Relaxed structures: Pnma MoO3(100) on P21/m Zn3Mo2O9(001)

4 cells of MoO3(100) on 1 of Zn3Mo2O9(001), with [010] along [010]; the film is strained by −1.0% and −3.8% in the plane and +3.9% along its normal. The learned potential PET-MAD placed the film on the substrate, for up to three pairs of terminations. DFT then relaxed up to 6 Å on each side of the interface, with the rest of the substrate held and the rest of the film rigid, and the same atoms of each slab alone.

The interface (36 Mo, 126 O and 18 Zn atoms), relaxed in r2SCAN+rVV10:
180
Lattice="7.0909 0 0 0 7.7214 0 0 0 57.6" pbc="T T F"
O 5.316 3.381 7.052
O 1.771 4.559 7.128
Zn 3.543 3.959 7.209
Zn 7.089 3.959 7.21
O 5.312 0.161 8.178
Zn 5.316 2.074 8.483
O 0.332 2.291 8.482
O 3.212 2.291 8.483
O 3.875 5.458 8.694
O 6.758 5.463 8.689
Zn 1.77 5.648 8.731
O 1.772 7.57 8.886
Mo 5.315 6.405 9.122
Mo 1.772 1.564 9.224
O 5.317 2.199 10.449
O 1.774 5.049 10.611
O 5.317 6.798 10.832
O 1.771 1.802 10.958
Mo 5.318 2.426 12.184
Mo 1.773 5.428 12.321
O 5.318 4.16 12.478
Zn 5.318 6.088 12.652
O 0.34 6.386 12.761
O 3.205 6.386 12.761
O 3.886 1.674 12.926
O 6.75 1.674 12.926
Zn 1.773 1.994 12.886
O 1.773 3.917 13.229
Zn 0 0.067 14.408
Zn 3.545 0.067 14.408
O 5.318 7.024 14.361
O 1.773 0.83 14.454
O 5.318 3.938 15.586
Zn 5.318 5.861 15.929
O 0.341 6.18 15.889
O 3.205 6.18 15.889
O 3.886 1.468 16.054
O 6.751 1.468 16.054
Zn 1.773 1.767 16.164
O 1.773 3.695 16.338
Mo 5.318 2.427 16.494
Mo 1.773 5.428 16.631
O 5.318 5.999 17.865
O 1.773 1.165 18.021
O 5.318 2.796 18.212
O 1.773 5.683 18.369
Mo 5.318 6.253 19.603
Mo 1.773 1.534 19.739
O 5.318 0.266 19.896
Zn 5.318 2.194 20.07
O 0.34 2.492 20.18
O 3.205 2.492 20.18
O 3.886 5.502 20.345
O 6.75 5.502 20.345
Zn 1.773 5.821 20.305
O 1.773 0.023 20.648
O 5.318 3.13 21.78
Zn 0 3.894 21.826
Zn 3.545 3.894 21.826
O 1.773 4.658 21.872
O 5.318 0.044 23.004
O 0.338 2.241 23.221
O 3.207 2.24 23.219
Zn 5.318 1.97 23.355
O 3.889 5.283 23.475
O 6.747 5.282 23.476
Zn 1.773 5.535 23.63
O 1.772 7.471 23.708
Mo 5.318 6.251 23.9
Mo 1.773 1.488 23.95
O 5.317 2.158 25.286
O 1.774 4.995 25.505
O 5.317 6.636 25.612
O 1.774 1.795 25.666
Mo 5.318 2.24 27.044
Mo 1.773 5.334 27.23
Zn 5.319 5.883 27.402
O 5.318 3.951 27.479
Zn 1.772 1.898 27.588
O 0.249 6.183 27.613
O 3.298 6.183 27.614
O 3.802 1.519 27.652
O 6.834 1.518 27.651
O 1.772 3.78 28.075
O 5.314 5.847 29.819
O 1.767 1.655 29.865
O 5.311 1.971 29.91
O 1.763 6.023 29.904
Mo 1.763 2.052 31.499
O 1.746 3.802 31.532
Mo 5.308 5.96 31.495
Mo 5.313 2.109 31.566
Mo 1.767 5.979 31.567
O 5.332 3.847 31.782
O 5.29 7.688 31.759
O 1.786 7.682 31.962
O 3.551 5.61 32.127
O 7.069 5.649 32.134
O 0.006 1.784 32.159
O 3.524 1.824 32.161
O 5.321 1.754 33.991
O 1.775 1.977 34.013
O 1.776 5.59 33.979
O 5.32 5.821 34.014
O 3.658 3.676 34.373
O 6.983 3.677 34.368
O 0.109 7.536 34.371
O 3.442 7.537 34.368
Mo 0.017 1.545 34.61
Mo 3.533 1.546 34.61
Mo 3.563 5.405 34.61
Mo 7.078 5.406 34.609
O 0.001 1.69 36.274
O 3.546 1.69 36.274
O 0.001 5.551 36.274
O 3.546 5.551 36.274
O 1.771 3.628 36.927
O 5.317 3.628 36.927
O 1.771 7.489 36.927
O 5.317 7.489 36.927
Mo 1.774 3.49 38.597
Mo 5.319 3.49 38.597
Mo 1.774 7.351 38.597
Mo 5.319 7.351 38.597
O 1.771 1.768 38.853
O 5.317 1.768 38.853
O 1.771 5.628 38.853
O 5.317 5.628 38.853
O 0.001 3.804 39.208
O 3.547 3.804 39.208
O 0.001 7.664 39.208
O 3.547 7.664 39.208
O 1.771 3.728 41.054
O 5.317 3.728 41.054
O 1.771 7.588 41.054
O 5.317 7.588 41.054
O 0.001 1.906 41.419
O 3.547 1.906 41.419
O 0.001 5.766 41.419
O 3.547 5.766 41.419
Mo 0 0.183 41.664
Mo 3.545 0.183 41.664
Mo 0 4.044 41.664
Mo 3.545 4.044 41.664
O 0.003 0.047 43.331
O 3.549 0.047 43.331
O 0.003 3.908 43.331
O 3.549 3.908 43.331
O 1.772 1.971 44.011
O 5.318 1.971 44.011
O 1.772 5.832 44.011
O 5.318 5.832 44.011
Mo 1.771 2.097 45.676
Mo 5.316 2.097 45.676
Mo 1.771 5.957 45.676
Mo 5.316 5.957 45.676
O 1.769 3.822 45.937
O 5.315 3.822 45.937
O 1.769 7.682 45.937
O 5.315 7.682 45.937
O 3.541 1.787 46.296
O 7.087 1.787 46.296
O 3.541 5.648 46.296
O 7.087 5.648 46.296
O 1.768 1.851 48.24
O 5.314 1.851 48.24
O 1.768 5.712 48.24
O 5.314 5.712 48.24
O 3.541 3.675 48.604
O 7.087 3.675 48.604
O 3.541 7.536 48.604
O 7.087 7.536 48.604
Mo 3.539 1.548 48.858
Mo 7.085 1.548 48.858
Mo 3.539 5.409 48.858
Mo 7.085 5.409 48.858
O 3.54 1.683 50.517
O 7.085 1.683 50.517
O 3.54 5.544 50.517
O 7.085 5.544 50.517

The strained slab of Pnma MoO3(100) alone (24 Mo and 72 O atoms), relaxed in r2SCAN+rVV10:
96
Lattice="7.0909 0 0 0 7.7214 0 0 0 34.56" pbc="T T F"
O 1.772 1.923 6.999
O 5.307 1.965 7.002
O 1.762 5.829 7.001
O 5.317 5.788 6.999
Mo 1.758 2.088 8.659
Mo 5.319 2.093 8.664
Mo 5.304 5.949 8.659
Mo 1.773 5.954 8.664
O 1.696 3.826 8.879
O 5.381 3.827 8.916
O 1.837 7.687 8.918
O 5.242 7.687 8.881
O 7.085 1.717 9.268
O 3.537 1.849 9.281
O 3.54 5.577 9.267
O 7.083 5.71 9.281
O 5.319 1.822 11.135
O 1.771 1.885 11.141
O 1.775 5.683 11.135
O 5.317 5.745 11.14
O 3.574 3.671 11.511
O 7.064 3.675 11.495
O 0.027 7.532 11.512
O 3.517 7.535 11.495
Mo 0.003 1.541 11.749
Mo 3.542 1.545 11.748
Mo 3.55 5.402 11.749
Mo 7.088 5.405 11.748
O 3.545 1.686 13.412
O 7.09 1.686 13.412
O 3.545 5.547 13.412
O 7.09 5.547 13.412
O 1.77 3.624 14.066
O 5.315 3.624 14.066
O 1.77 7.484 14.066
O 5.315 7.484 14.066
Mo 1.772 3.486 15.736
Mo 5.317 3.486 15.736
Mo 1.772 7.346 15.736
Mo 5.317 7.346 15.736
O 1.769 1.764 15.992
O 5.315 1.764 15.992
O 1.769 5.624 15.992
O 5.315 5.624 15.992
O -0.001 3.8 16.346
O 3.545 3.8 16.346
O -0.001 7.66 16.346
O 3.545 7.66 16.346
O 1.77 3.724 18.193
O 5.315 3.724 18.193
O 1.77 7.584 18.193
O 5.315 7.584 18.193
O 0 1.902 18.558
O 3.545 1.902 18.558
O 0 5.762 18.558
O 3.545 5.762 18.558
Mo 3.544 0.179 18.802
Mo 7.089 0.179 18.802
Mo 3.544 4.04 18.802
Mo 7.089 4.04 18.802
O 0.001 0.043 20.47
O 3.547 0.043 20.47
O 0.001 3.904 20.47
O 3.547 3.904 20.47
O 1.77 1.967 21.15
O 5.316 1.967 21.15
O 1.77 5.827 21.15
O 5.316 5.827 21.15
Mo 1.769 2.092 22.815
Mo 5.314 2.092 22.815
Mo 1.769 5.953 22.815
Mo 5.314 5.953 22.815
O 1.768 3.818 23.076
O 5.313 3.818 23.076
O 1.768 7.678 23.076
O 5.313 7.678 23.076
O 3.54 1.783 23.435
O 7.085 1.783 23.435
O 3.54 5.644 23.435
O 7.085 5.644 23.435
O 1.767 1.847 25.379
O 5.312 1.847 25.379
O 1.767 5.707 25.379
O 5.312 5.707 25.379
O 3.54 3.671 25.743
O 7.085 3.671 25.743
O 3.54 7.532 25.743
O 7.085 7.532 25.743
Mo 3.538 1.544 25.997
Mo 7.083 1.544 25.997
Mo 3.538 5.405 25.997
Mo 7.083 5.405 25.997
O 3.538 1.679 27.656
O 7.083 1.679 27.656
O 3.538 5.54 27.656
O 7.083 5.54 27.656

The interface (36 Mo, 126 O and 18 Zn atoms), relaxed in r2SCAN+rVV10:
180
Lattice="7.0909 0 0 0 7.7214 0 0 0 57.6" pbc="T T F"
O 1.774 5.267 6.829
O 5.31 1.805 6.891
O 5.32 4.227 8.333
Mo 5.317 2.444 8.448
Mo 1.773 5.644 8.467
O 0.24 6.542 8.874
O 3.308 6.542 8.874
Zn 5.317 5.953 9.044
O 3.802 1.856 9.271
O 6.835 1.854 9.265
O 1.773 4.128 9.405
Zn 1.772 2.271 9.509
Zn 3.556 0.105 10.576
Zn 7.076 0.112 10.574
O 5.318 7.033 10.639
O 1.774 0.823 10.768
O 5.316 3.938 11.837
O 0.345 6.164 12.144
O 3.201 6.163 12.142
Zn 5.317 5.869 12.204
O 3.889 1.473 12.329
O 6.748 1.477 12.324
Zn 1.773 1.754 12.469
O 1.773 3.695 12.602
Mo 5.318 2.427 12.759
Mo 1.773 5.428 12.896
O 5.318 5.999 14.129
O 1.773 1.165 14.286
O 5.318 2.796 14.477
O 1.773 5.683 14.633
Mo 5.318 6.253 15.867
Mo 1.773 1.534 16.004
O 5.318 0.266 16.161
Zn 5.318 2.194 16.334
O 0.34 2.492 16.444
O 3.205 2.492 16.444
O 3.886 5.502 16.609
O 6.75 5.502 16.609
Zn 1.773 5.821 16.569
O 1.773 0.023 16.912
O 5.318 3.13 18.044
Zn 0 3.894 18.09
Zn 3.545 3.894 18.09
O 1.773 4.658 18.137
O 5.318 0.044 19.269
Zn 5.318 1.967 19.612
O 0.341 2.286 19.572
O 3.205 2.286 19.572
O 3.886 5.296 19.737
O 6.751 5.296 19.737
Zn 1.773 5.594 19.847
O 1.773 7.522 20.02
Mo 5.318 6.254 20.177
Mo 1.773 1.534 20.314
O 5.318 2.105 21.548
O 1.773 4.992 21.704
O 5.318 6.623 21.895
O 1.773 1.789 22.052
Mo 5.318 2.359 23.285
Mo 1.773 5.361 23.422
O 5.318 4.092 23.627
Zn 5.318 6.035 23.719
O 0.347 6.322 23.852
O 3.198 6.322 23.852
O 3.893 1.611 24.026
O 6.744 1.611 24.026
Zn 1.773 1.925 23.968
O 1.772 3.853 24.349
O 5.319 6.964 25.423
O 1.773 0.769 25.532
Zn 0.01 7.7 25.589
Zn 3.537 7.701 25.589
Zn 5.319 5.614 26.776
O 0.282 6.017 26.942
O 3.265 6.021 26.941
Zn 1.772 1.874 27.108
O 3.804 1.326 27.231
O 6.832 1.327 27.228
O 5.318 3.804 27.154
Mo 5.318 2.151 27.799
O 1.781 3.605 27.795
Mo 1.775 5.391 27.763
O 1.775 6.003 29.339
O 5.32 2.197 29.488
O 3.558 0.213 30.054
O 0.056 0.27 30.051
O 3.669 4.241 30.065
O 7.02 4.191 30.068
Mo 0.016 0.149 31.714
Mo 3.586 0.141 31.721
Mo 0.028 4.018 31.726
Mo 3.57 4.023 31.718
O 0.163 2.286 31.932
O 3.433 2.286 31.881
O 3.71 6.145 32.029
O 6.976 6.146 31.978
O 1.8 0.343 32.34
O 5.346 0.591 32.302
O 1.8 4.442 32.285
O 5.342 4.19 32.382
O 0.029 0.365 34.19
O 3.582 0.436 34.184
O 3.57 4.217 34.189
O 0.038 4.289 34.183
O 1.77 2.435 34.545
O 5.316 6.295 34.548
O 5.387 2.442 34.579
O 1.841 6.303 34.571
Mo 1.801 0.705 34.799
Mo 5.355 0.711 34.802
Mo 1.809 4.571 34.802
Mo 5.345 4.564 34.798
O 1.804 0.562 36.464
O 5.349 0.562 36.464
O 1.804 4.423 36.464
O 5.349 4.423 36.464
O 0.029 2.486 37.118
O 3.575 2.486 37.118
O 0.029 6.346 37.118
O 3.575 6.346 37.118
Mo 0.031 2.624 38.787
Mo 3.577 2.624 38.787
Mo 0.031 6.484 38.787
Mo 3.577 6.484 38.787
O 0.029 0.485 39.044
O 3.574 0.485 39.044
O 0.029 4.346 39.044
O 3.574 4.346 39.044
O 1.804 2.31 39.398
O 5.35 2.31 39.398
O 1.804 6.171 39.398
O 5.35 6.171 39.398
O 0.029 2.386 41.245
O 3.575 2.386 41.245
O 0.029 6.247 41.245
O 3.575 6.247 41.245
O 1.804 0.347 41.61
O 5.35 0.347 41.61
O 1.804 4.208 41.61
O 5.35 4.208 41.61
Mo 1.803 2.069 41.854
Mo 5.348 2.069 41.854
Mo 1.803 5.93 41.854
Mo 5.348 5.93 41.854
O 1.806 2.206 43.522
O 5.352 2.206 43.522
O 1.806 6.067 43.522
O 5.352 6.067 43.522
O 0.03 0.282 44.202
O 3.575 0.282 44.202
O 0.03 4.143 44.202
O 3.575 4.143 44.202
Mo 0.028 0.156 45.867
Mo 3.574 0.156 45.867
Mo 0.028 4.017 45.867
Mo 3.574 4.017 45.867
O 0.027 2.292 46.128
O 3.572 2.292 46.128
O 0.027 6.152 46.128
O 3.572 6.152 46.128
O 1.799 0.466 46.486
O 5.345 0.466 46.486
O 1.799 4.327 46.486
O 5.345 4.327 46.486
O 0.026 0.402 48.431
O 3.571 0.402 48.431
O 0.026 4.263 48.431
O 3.571 4.263 48.431
O 1.799 2.438 48.795
O 5.344 2.438 48.795
O 1.799 6.299 48.795
O 5.344 6.299 48.795
Mo 1.797 0.704 49.049
Mo 5.343 0.704 49.049
Mo 1.797 4.565 49.049
Mo 5.343 4.565 49.049
O 1.797 0.569 50.708
O 5.343 0.569 50.708
O 1.797 4.43 50.708
O 5.343 4.43 50.708
